Relaxed structures from a DFT study of a C dangling bond (backed by three Si, a C adatom over a second-layer C) near the interface of nitrided SiO2 on the polar faces of 4H-SiC

They can include metastable forms and reference structures, such as a clean host or a free molecule. Learned potentials proposed many of the starting structures, and made any amorphous part.

A reaction's end (C83H4N13O62Si122, charge +1), relaxed in HSE06:
284
Lattice="11.0972 0 0 -0.4268 11.089 0 -0.4669 -0.38 26.8402" pbc="T T T"
C 7.988 0.704 0.559
C 2.031 2.065 0.729
C 3.288 7.293 0.701
C 0.204 7.947 0.689
C 10.13 2.942 0.817
C 6.338 6.519 0.761
N 5.007 1.381 0.948
C 1.214 5.062 0.884
N 8.373 8.79 0.909
N 5.405 9.57 0.89
N 10.544 10.973 0.919
N 7.096 3.611 0.994
N 4.194 4.287 0.997
N 9.248 5.826 1.029
N 2.45 10.253 0.964
Si 9.73 1.137 1.322
Si 5.027 7.856 1.296
Si 1.991 8.552 1.34
Si 10.046 9.29 1.308
Si 7.103 10.011 1.269
Si 1.578 0.328 1.372
Si 6.683 1.906 1.365
Si 3.76 2.592 1.379
Si 0.766 3.334 1.439
Si 8.776 4.139 1.447
Si 2.946 5.519 1.439
Si 8.046 7.079 1.416
Si 4.139 10.762 1.379
Si 5.843 4.781 1.451
Si -0.161 6.252 1.479
C 9.683 1.137 3.227
C 4.992 7.777 3.211
C 1.991 8.5 3.239
C 10.125 9.242 3.223
C 7.129 10.034 3.198
C 1.577 0.384 3.263
C 6.71 1.86 3.257
C 3.712 2.595 3.275
C 0.746 3.337 3.308
C 8.832 4.091 3.315
C 5.856 4.832 3.318
C 2.881 5.568 3.308
C -0.121 6.291 3.332
C 7.978 7.06 3.292
C 4.141 10.738 3.265
Si 6.276 0.144 3.883
Si 3.286 0.874 3.898
Si 0.299 1.609 3.892
Si 8.407 2.356 3.896
Si 5.425 3.093 3.905
Si 2.453 3.833 3.92
Si 10.547 4.564 3.929
Si 7.557 5.332 3.928
Si 4.582 6.067 3.911
Si 1.59 6.791 3.913
Si 9.689 7.542 3.91
Si 6.698 8.302 3.863
Si 3.708 9.009 3.866
Si 0.722 9.744 3.877
Si 8.838 10.491 3.851
C 6.275 0.142 5.785
C 3.288 0.878 5.794
C 0.299 1.613 5.788
C 8.411 2.356 5.791
C 5.429 3.097 5.796
C 2.445 3.839 5.807
C 10.549 4.573 5.812
C 7.558 5.328 5.811
C 4.577 6.068 5.8
C 1.586 6.796 5.804
C 9.688 7.542 5.8
C 6.694 8.288 5.773
C 3.71 9.008 5.775
C 0.726 9.744 5.779
C 8.836 10.487 5.761
Si 1.581 0.378 6.397
Si 9.689 1.117 6.393
Si 6.705 1.864 6.408
Si 3.724 2.604 6.41
Si 0.735 3.34 6.409
Si 8.834 4.087 6.406
Si 5.85 4.829 6.414
Si 2.872 5.568 6.413
Si -0.127 6.308 6.408
Si 7.977 7.056 6.411
Si 4.994 7.79 6.409
Si 2.007 8.52 6.413
Si 10.116 9.264 6.403
Si 7.128 10.004 6.398
Si 4.14 10.733 6.403
C 1.584 0.377 8.287
C 9.689 1.116 8.282
C 6.703 1.868 8.301
C 3.726 2.608 8.298
C 0.734 3.344 8.299
C 8.829 4.092 8.288
C 5.846 4.828 8.305
C 2.871 5.568 8.3
C -0.131 6.313 8.293
C 7.979 7.052 8.307
C 4.992 7.784 8.303
C 2.005 8.52 8.313
C 10.117 9.268 8.3
C 7.125 10.001 8.296
C 4.138 10.732 8.304
Si -0.118 -0.099 8.922
Si 7.982 0.636 8.918
Si 4.996 1.37 8.922
Si 2.025 2.093 8.895
Si 10.101 2.848 8.874
Si 7.126 3.598 8.919
Si 4.144 4.335 8.934
Si 1.159 5.093 8.895
Si 9.264 5.814 8.919
Si 6.27 6.554 8.929
Si 3.287 7.29 8.937
Si 0.291 8.032 8.933
Si 8.41 8.78 8.925
Si 5.419 9.502 8.931
Si 2.431 10.243 8.938
C 10.1 2.849 10.746
C -0.112 -0.089 10.832
C 7.982 0.641 10.818
C 4.993 1.369 10.82
C 2.029 2.09 10.78
C 7.13 3.603 10.816
C 4.146 4.337 10.845
C 1.158 5.101 10.778
C 9.267 5.812 10.824
C 6.272 6.553 10.828
C 3.279 7.285 10.844
C 0.279 8.033 10.843
C 8.411 8.79 10.822
C 5.411 9.492 10.834
C 2.425 10.236 10.852
Si 0.729 3.346 11.225
Si 9.697 1.142 11.409
Si 6.697 1.88 11.423
Si 3.717 2.605 11.431
Si 8.848 4.077 11.407
Si 7.984 7.061 11.418
Si 7.114 10.007 11.436
Si 4.14 10.731 11.445
Si 1.591 0.39 11.477
Si 5.863 4.833 11.46
Si 2.853 5.563 11.455
Si -0.128 6.303 11.455
Si 4.985 7.761 11.475
Si 1.984 8.504 11.465
Si 10.112 9.289 11.458
C 0.735 3.34 13.002
C 9.702 1.165 13.312
C 6.686 1.892 13.295
C 3.715 2.607 13.342
C 8.867 4.06 13.327
C 7.99 7.073 13.284
C 7.098 10.017 13.322
C 4.132 10.719 13.338
C 5.9 4.842 13.378
C 2.84 5.542 13.39
C -0.135 6.298 13.408
C 4.967 7.733 13.399
C 1.967 8.485 13.352
C 10.105 9.325 13.372
C 1.601 0.4 13.471
Si 0.315 1.701 13.839
Si 2.364 3.797 13.802
Si 10.602 4.517 13.825
Si 6.25 0.17 13.936
Si 8.395 2.362 13.92
Si 7.641 5.356 13.909
Si 9.656 7.611 13.948
Si 3.681 8.989 13.916
Si 8.78 10.544 13.937
Si 3.34 0.889 13.995
Si 5.443 3.137 13.986
Si 4.566 5.984 14.047
Si 6.691 8.277 13.956
Si 1.567 6.747 14.073
Si 0.716 9.72 14.056
C 0.723 3.348 14.667
H 6.707 8.271 15.436
O 7.963 5.46 15.512
O 3.483 8.938 15.535
O 3.632 0.987 15.611
O 8.395 2.188 15.551
O 8.528 10.735 15.562
N 6.292 0.426 15.673
N 5.37 3.114 15.738
O 4.535 5.67 15.676
N 9.498 7.785 15.658
N 1.638 6.782 15.84
N 0.74 9.406 15.793
Si 7.912 0.756 16.188
H 0.513 0.67 16.285
Si 5.05 1.477 16.285
Si 2.136 8.423 16.278
H 0.161 1.322 16.374
Si 8.997 6.319 16.417
O 10.375 5.429 16.624
Si 5.007 4.501 16.733
Si -0.612 8.768 16.694
Si 0.614 6.233 17.16
O 6.123 5.19 17.688
O 8.239 6.749 17.741
O 0.02 7.653 17.694
O 7.911 0.865 17.761
O 3.921 3.926 17.829
O 2.579 8.413 17.801
O 9.838 9.713 17.824
O 4.894 1.522 17.893
Si 6.885 6.347 18.522
O 1.146 5.638 18.588
O 5.977 7.676 18.686
Si 3.989 2.583 18.757
O 0.251 0.683 18.909
O 2.513 1.973 18.964
Si 10.017 10.465 19.246
Si 7.614 0.359 19.262
Si 2.454 8.846 19.34
O 6.001 10.339 19.287
O 2.041 10.407 19.34
Si 1.72 0.735 19.595
Si 5.527 8.838 19.727
O 8.544 10.762 19.751
O 7.445 5.795 19.92
Si 0.678 6.358 20.017
O 3.936 8.766 19.959
O 7.431 1.7 20.132
O 10.141 6.187 20.105
O 1.416 7.823 20.056
O 4.621 2.784 20.216
O -0.379 9.815 20.589
Si 8.807 5.491 20.745
O 8.925 3.865 20.84
O 6.21 8.475 21.132
O 1.465 0.841 21.199
Si 7.92 2.687 21.331
O 1.193 5.665 21.389
Si 5.127 2.604 21.741
O 6.548 3.37 21.874
Si 0.219 10.675 21.856
O 5.438 1.069 22.167
O 8.571 6.095 22.213
O 7.629 10.408 22.162
O 8.641 1.828 22.499
Si 6.62 9.204 22.497
O 3.993 3.119 22.749
O 10.536 0.074 22.782
O 1.254 9.899 22.828
Si 8.976 0.327 23.01
Si 1.297 5.778 22.996
O 5.342 9.814 23.263
O 7.345 8.136 23.416
Si 5.29 0.233 23.546
O 1.846 4.368 23.523
Si 7.737 6.587 23.485
O 2.34 6.919 23.456
O 6.407 5.689 23.684
O -0.089 6.108 23.747
O 3.731 0.204 23.88
Si 3.191 3.66 24.031
Si 2.041 10.352 24.178
O 8.62 0.013 24.574
O 4.587 7.308 24.682
O 6.144 0.868 24.789
O 4.202 4.676 24.778
Si 5.296 5.857 24.834
O 8.647 6.533 24.798
Si 2.994 7.518 24.797
O 2.569 9.05 24.947
O 1.521 0.138 25.143
O 2.648 2.541 25.067
Si 10.13 6.048 25.103
O -0.047 2.166 25.23
O 8.28 2.363 25.366
Si 7.605 0.866 25.52
O 9.981 4.472 25.488
Si 1.432 1.66 25.689
Si 9.739 2.913 25.838
O 2.547 6.708 26.139
O -0.297 7.139 26.139
O 6.107 5.872 26.224
H 0.787 4.687 26.635
